Relaxed structures from a DFT study of an adlayer of dmpd on Ru(10-11)

They can include metastable forms and reference structures, such as a clean host or a free molecule. Learned potentials proposed many of the starting structures, and made any amorphous part.

A slab (C21H33Ru56), relaxed in rev-vdW-DF2 with the first 28 atoms held:
110
Lattice="9.7555 0 0 -4.8777 9.4871 0 0 0 25" pbc="T T F"
Ru 3.493 0 6
Ru 8.371 1.355 6
Ru 3.493 2.711 6
Ru -1.385 4.066 6
Ru 3.493 5.421 6
Ru -1.385 6.777 6
Ru 3.493 8.132 6
Ru 0.866 0 6.343
Ru 5.743 1.355 6.343
Ru 0.866 2.711 6.343
Ru 5.744 4.066 6.343
Ru 0.866 5.421 6.343
Ru 5.744 6.777 6.343
Ru 0.866 8.132 6.343
Ru 7.241 0 8.058
Ru 2.363 1.355 8.058
Ru 7.241 2.711 8.058
Ru 2.363 4.066 8.058
Ru -2.515 5.421 8.058
Ru 2.363 6.777 8.058
Ru -2.515 8.132 8.058
Ru 4.614 0 8.401
Ru -0.264 1.355 8.401
Ru 4.614 2.711 8.401
Ru -0.264 4.066 8.401
Ru 4.614 5.421 8.401
Ru -0.264 6.777 8.401
Ru 4.614 8.132 8.401
Ru 6.098 1.38 10.126
Ru 1.214 2.714 10.128
Ru 1.197 5.424 10.101
Ru 1.223 8.125 10.129
Ru 1.227 0.003 10.153
Ru 6.086 4.078 10.181
Ru 6.083 6.799 10.17
Ru 8.36 0.032 10.53
Ru 3.476 1.36 10.462
Ru 8.352 2.697 10.501
Ru 3.463 4.098 10.5
Ru -1.415 5.439 10.492
Ru 3.47 6.773 10.5
Ru -1.427 8.118 10.465
Ru 5.058 0.005 12.066
Ru 5.006 2.719 12.113
Ru 0.169 4.07 12.107
Ru 5.024 5.457 12.189
Ru 0.169 6.758 12.191
Ru 5.027 8.169 12.177
Ru 0.147 1.35 12.278
Ru 2.34 2.748 12.415
Ru -2.522 6.792 12.432
Ru 2.372 8.127 12.414
Ru 7.257 1.369 12.468
Ru 7.256 4.084 12.479
Ru 2.487 0.019 12.6
Ru 2.418 5.367 12.568
H 5.127 0.045 13.892
H 4.229 1.978 13.992
H 4.122 8.739 14.031
C -0.755 8.905 14
C -0.073 0.151 14.094
H 4.859 5.611 14.092
C 0.981 7.13 14.129
C 3.165 1.626 14.16
C -0.428 7.494 14.246
C 3.825 5.123 14.277
H 1.722 7.965 14.334
C 8.96 1.38 14.388
H -1.708 4.004 14.422
H 3.99 4.048 14.398
C 7.505 1.287 14.632
C 6.982 3.749 14.633
C 3.154 0.256 14.669
H 0.108 3.375 14.727
H 1.28 6.247 14.699
H -4.068 9.448 14.694
H 2.605 2.339 14.786
H -2.333 6.631 14.927
C 6.73 2.419 15.035
H 7.19 0.339 15.089
C -0.065 2.414 15.241
H 6.439 4.532 15.17
H -0.892 5.61 15.162
C -1.255 6.644 15.183
H 4.559 7.398 15.425
H 0.926 2.039 15.509
C 3.353 5.696 15.56
H 5.255 1.161 16.022
H 1.421 4.759 16.019
C 3.754 6.925 15.999
C -2.259 9.425 16.049
C 5.679 2.172 16.083
H 4.873 2.916 16.067
H -2.872 8.515 16.089
H -0.622 2.612 16.173
H -1.169 7.009 16.223
H 2.837 3.763 16.341
H 2.018 0.764 16.449
C 2.461 4.798 16.384
H -1.412 9.278 16.743
H 4.57 9.41 16.975
H 6.175 2.248 17.07
H 1.219 7.048 17.116
C 3.258 7.709 17.125
H 2.434 5.119 17.434
C 1.984 7.672 17.578
C 4.245 8.676 17.731
H 5.151 8.156 18.082
H 1.672 8.296 18.418
H 3.806 9.225 18.575

A slab (C21H33Ru56), relaxed in rev-vdW-DF2 with the first 28 atoms held:
110
Lattice="9.7555 0 0 -4.8777 9.4871 0 0 0 25" pbc="T T F"
Ru 3.493 0 6
Ru 8.371 1.355 6
Ru 3.493 2.711 6
Ru -1.385 4.066 6
Ru 3.493 5.421 6
Ru -1.385 6.777 6
Ru 3.493 8.132 6
Ru 0.866 0 6.343
Ru 5.743 1.355 6.343
Ru 0.866 2.711 6.343
Ru 5.744 4.066 6.343
Ru 0.866 5.421 6.343
Ru 5.744 6.777 6.343
Ru 0.866 8.132 6.343
Ru 7.241 0 8.058
Ru 2.363 1.355 8.058
Ru 7.241 2.711 8.058
Ru 2.363 4.066 8.058
Ru -2.515 5.421 8.058
Ru 2.363 6.777 8.058
Ru -2.515 8.132 8.058
Ru 4.614 0 8.401
Ru -0.264 1.355 8.401
Ru 4.614 2.711 8.401
Ru -0.264 4.066 8.401
Ru 4.614 5.421 8.401
Ru -0.264 6.777 8.401
Ru 4.614 8.132 8.401
Ru 6.098 1.381 10.126
Ru 1.214 2.714 10.128
Ru 1.197 5.424 10.101
Ru 1.223 8.125 10.128
Ru 1.227 0.003 10.153
Ru 6.086 4.078 10.182
Ru 6.083 6.799 10.17
Ru 8.359 0.032 10.53
Ru 3.476 1.359 10.463
Ru 8.352 2.697 10.501
Ru 3.463 4.098 10.5
Ru -1.415 5.439 10.492
Ru 3.47 6.773 10.5
Ru -1.427 8.118 10.465
Ru 5.058 0.005 12.066
Ru 5.005 2.719 12.114
Ru 0.169 4.07 12.107
Ru 5.025 5.457 12.189
Ru 0.169 6.758 12.191
Ru 5.028 8.169 12.177
Ru 0.147 1.35 12.278
Ru 2.34 2.748 12.416
Ru -2.522 6.792 12.432
Ru 2.372 8.127 12.414
Ru 7.257 1.369 12.468
Ru 7.256 4.084 12.479
Ru 2.487 0.02 12.598
Ru 2.419 5.368 12.568
H 5.128 0.045 13.89
H 4.239 1.981 13.99
H 4.122 8.736 14.029
C -0.756 8.908 13.998
C -0.072 0.147 14.092
H 4.86 5.612 14.092
C 0.977 7.131 14.13
C 3.174 1.635 14.157
C -0.432 7.496 14.246
C 3.826 5.124 14.277
H 1.719 7.966 14.333
C 8.963 1.378 14.387
H -1.706 4.005 14.422
H 3.992 4.05 14.4
C 7.507 1.286 14.632
C 6.984 3.749 14.632
C 3.157 0.264 14.667
H 0.094 3.377 14.734
H 1.275 6.25 14.702
H -4.068 9.444 14.692
H 2.621 2.35 14.787
H -2.339 6.637 14.927
C 6.733 2.418 15.035
H 7.192 0.338 15.089
C -0.062 2.409 15.241
H 6.442 4.532 15.17
H -0.899 5.615 15.166
C -1.261 6.649 15.184
H 4.562 7.397 15.424
H 0.936 2.043 15.49
C 3.352 5.7 15.558
H 5.262 1.159 16.025
H 1.423 4.748 15.998
C 3.755 6.927 15.997
C -2.252 9.439 16.049
C 5.683 2.172 16.084
H 4.875 2.914 16.066
H -2.867 8.53 16.094
H -0.609 2.592 16.183
H -1.175 7.017 16.222
H 2.028 0.78 16.45
H 2.843 3.772 16.357
C 2.456 4.804 16.38
H -1.404 9.29 16.741
H 4.582 9.409 16.985
H 6.179 2.252 17.07
H 1.215 7.072 17.099
C 3.26 7.714 17.122
H 2.409 5.137 17.425
C 1.983 7.688 17.566
C 4.252 8.672 17.735
H 5.154 8.144 18.085
H 1.672 8.314 18.405
H 3.815 9.218 18.582

A slab (C21H33Ru56), relaxed in rev-vdW-DF2 with the first 28 atoms held:
110
Lattice="9.7555 0 0 -4.8777 9.4871 0 0 0 25" pbc="T T F"
Ru 3.493 0 6
Ru 8.371 1.355 6
Ru 3.493 2.711 6
Ru -1.385 4.066 6
Ru 3.493 5.421 6
Ru -1.385 6.777 6
Ru 3.493 8.132 6
Ru 0.866 0 6.343
Ru 5.743 1.355 6.343
Ru 0.866 2.711 6.343
Ru 5.744 4.066 6.343
Ru 0.866 5.421 6.343
Ru 5.744 6.777 6.343
Ru 0.866 8.132 6.343
Ru 7.241 0 8.058
Ru 2.363 1.355 8.058
Ru 7.241 2.711 8.058
Ru 2.363 4.066 8.058
Ru -2.515 5.421 8.058
Ru 2.363 6.777 8.058
Ru -2.515 8.132 8.058
Ru 4.614 0 8.401
Ru -0.264 1.355 8.401
Ru 4.614 2.711 8.401
Ru -0.264 4.066 8.401
Ru 4.614 5.421 8.401
Ru -0.264 6.777 8.401
Ru 4.614 8.132 8.401
Ru 6.103 1.374 10.146
Ru 1.251 2.72 10.149
Ru 1.224 5.431 10.14
Ru 6.102 6.784 10.14
Ru 1.212 8.137 10.077
Ru -3.669 9.483 10.135
Ru 6.113 4.069 10.159
Ru 8.343 0.021 10.496
Ru 3.497 1.368 10.483
Ru 8.358 2.705 10.471
Ru 3.51 4.077 10.522
Ru -1.386 5.444 10.498
Ru 3.474 6.795 10.487
Ru -1.402 8.137 10.492
Ru 4.983 0.013 12.146
Ru 0.143 1.369 12.122
Ru 0.166 4.065 12.121
Ru 5.099 2.701 12.224
Ru 4.969 5.461 12.174
Ru 0.131 6.761 12.232
Ru 4.984 8.118 12.236
Ru 2.387 2.732 12.44
Ru 2.377 5.44 12.449
Ru -2.516 6.777 12.395
Ru 2.285 8.144 12.385
Ru -2.5 9.443 12.434
Ru 7.303 4.146 12.482
Ru 7.332 1.29 12.643
C 3.981 0.472 14.015
C 3.693 8.477 14.033
H 7.924 3.482 14.111
C 4.188 6.022 14.1
C 0.067 1.182 14.221
C 4.154 1.931 14.22
H 2.619 8.032 14.21
H 2.946 0.112 14.345
H 6.237 1.497 14.306
C 5.52 2.386 14.306
H -1.09 5.819 14.254
H 3.061 5.93 14.299
C 8.542 0.447 14.399
H 2.04 2.72 14.356
C -0.295 6.561 14.396
C 4.643 7.423 14.352
H 0.958 0.663 14.614
H -0.743 7.546 14.573
H -0.219 9.35 14.638
H 0.017 2.177 14.686
C 7.167 4.101 14.752
H 4.679 5.293 14.757
C 3.048 2.688 14.892
H 3.296 3.728 15.112
C 6.056 3.435 15.184
H -3.231 6.859 15.269
H 0.121 4.162 15.37
H -2.092 4.799 15.431
C 5.686 7.553 15.44
C 0.558 6.196 15.544
H -3.663 8.566 15.54
H 0.956 8.286 15.734
C 7.926 0.723 15.776
H 2.742 2.182 15.828
H 6.908 0.335 15.897
H 7.906 1.801 15.989
C 0.645 4.904 15.985
C 1.146 7.365 16.294
H 5.227 7.281 16.411
H 2.231 7.29 16.451
H 8.557 0.245 16.552
C 5.521 3.635 16.577
H 4.566 4.179 16.616
H 0.225 2.472 16.973
H 5.339 2.657 17.056
H 6.247 4.192 17.186
C 1.233 4.346 17.193
H 0.677 7.485 17.284
H 3.021 5.553 17.467
C 0.916 3.079 17.559
C 2.196 5.126 18.058
H 1.331 2.629 18.463
H 1.706 5.965 18.571
H 2.631 4.471 18.825
